Computed properties of Sr2PtI (P21/m)

The starting structure is a guess, made by putting other elements into another crystal's structure, and relaxing or resizing it with learned potentials.

We optimised the atoms and lattice with plane-wave PBEsol in our DFT code, keeping the symmetry. For comparison we relaxed it with the hybrid HSE06 (our DFT code) and the machine-learned potential PET-MAD-S 1.6.

Computing times, on virtual CPUs of a shared AMD EPYC server
Method | k-points | One run
PBEsol (our DFT code) | 6×8×4 | 61 s on 1 CPU
OFR2 (VASP) | 6×8×4 | not given
r2SCAN (our DFT code) | 6×8×4 | 82 s on 1 CPU
HSE06 (our DFT code) | 5×7×3 | 64 s on 4 CPUs
HSE12 (our DFT code) | 5×7×3 | 81 s on 4 CPUs
PET-MAD-S 1.6 | n/a | under 1 s on 1 CPU
One run is the wall time to compute the 8-atom cell from scratch, at fixed geometry with those k-points, plus any analysis of its bands, orbitals and charges, which differs between methods.

The formation energy's elemental references include the I2 molecule. HSE06 tends to make a metal's bands too wide and its moments too large, so a GGA is often nearer to measurement. The density of states is a broadened average over interpolated bands, and can be 20% or more from the value at the Fermi level itself.

Formation energy (eV/atom): PBEsol gives −1.163, HSE06 gives −1.218, PET-MAD-S 1.6 gives −1.329
Volume per atom (Å³): PBEsol gives 31.51, HSE06 gives 33.30, PET-MAD-S 1.6 gives 32.55
Bulk modulus (GPa): PBEsol gives 34, PET-MAD-S 1.6 gives 32
Density of states within 0.4 eV of E_F (states/eV per atom): PBEsol gives 0.41, HSE06 gives 0.32

It has no band gap in PBEsol. It has none in HSE06 or HSE12 either.

At 0 K, PBEsol finds no imaginary vibration at the zone centre.

The crystal is monoclinic (P21/m). Its primitive cell in JSON:
{"lattice_angstrom": [[6.2294, 0.0, -0.0309], [0.0, 4.4883, 0.0], [-1.599, 0.0, 9.0227]], "species": ["Sr", "Sr", "Sr", "Sr", "I", "I", "Pt", "Pt"], "fractional": [[0.1741, 0.75, 0.1349], [0.8259, 0.25, 0.8651], [0.3079, 0.75, 0.7356], [0.6921, 0.25, 0.2644], [0.7665, 0.75, 0.5674], [0.2335, 0.25, 0.4326], [0.6443, 0.75, 0.0381], [0.3557, 0.25, 0.9619]]}